Relaxed structures: Fm-3m CeO2(111) on P-3m1 Pr2O3(0001)

1 cell of CeO2(111) on 1 of Pr2O3(0001), with [1-10] along [11-20]; the film is strained by +1.2% and +1.2% in the plane and −1.1% along its normal. The learned potential PET-MAD placed the film on the substrate, for up to three pairs of terminations. DFT then relaxed up to 6 Å on each side of the interface, with the rest of the substrate held and the rest of the film rigid, and the same atoms of each slab alone.

The interface (6 Ce, 21 O and 6 Pr atoms), relaxed in r2SCAN+rVV10:
33
Lattice="3.8818 0 0 -1.9409 3.3617 0 0 0 50.4" pbc="T T F"
O -0.001 2.239 7.602
Pr 1.939 1.116 8.259
O 0.003 0.006 9.812
Pr -0.002 2.24 11.326
O 1.943 1.121 12.01
O 0 2.241 13.801
Pr 1.941 1.121 14.45
O 0 0 15.937
Pr 0 2.241 17.424
O 1.941 1.121 18.073
O 0 2.241 19.849
Pr 1.94 1.12 20.501
O 0.001 0 22.008
Pr 0 2.238 23.51
O 1.941 1.119 24.191
O 0 2.239 25.871
Ce 1.94 1.118 26.604
O 1.941 3.359 27.374
O 1.941 1.118 28.917
Ce 1.941 3.358 29.688
O 0 2.239 30.457
O 1.941 3.359 32.007
Ce 0 2.238 32.776
O 1.941 1.117 33.547
O 0 2.238 35.101
Ce 1.941 1.118 35.871
O 1.941 3.359 36.641
O 1.941 1.117 38.191
Ce 1.938 3.361 38.95
O 0.002 2.239 39.729
O -1.94 3.359 41.226
Ce 0.001 2.237 42.014
O 1.944 1.119 42.736

The strained slab of Fm-3m CeO2(111) alone (6 Ce and 12 O atoms), relaxed in r2SCAN+rVV10:
18
Lattice="3.8818 0 0 -1.9409 3.3617 0 0 0 30.24" pbc="T T F"
O -0.001 2.236 6.688
Ce 1.94 1.116 7.42
O 1.94 3.357 8.197
O 1.94 1.116 9.699
Ce 1.94 3.357 10.484
O -0.001 2.236 11.253
O 1.94 3.357 12.804
Ce -0.001 2.237 13.574
O 1.94 1.116 14.344
O -0.001 2.236 15.899
Ce 1.94 1.116 16.669
O 1.94 3.357 17.439
O 1.94 1.116 18.988
Ce 1.938 3.359 19.747
O 0.001 2.237 20.526
O 1.941 3.358 22.024
Ce 0 2.235 22.812
O 1.944 1.117 23.534
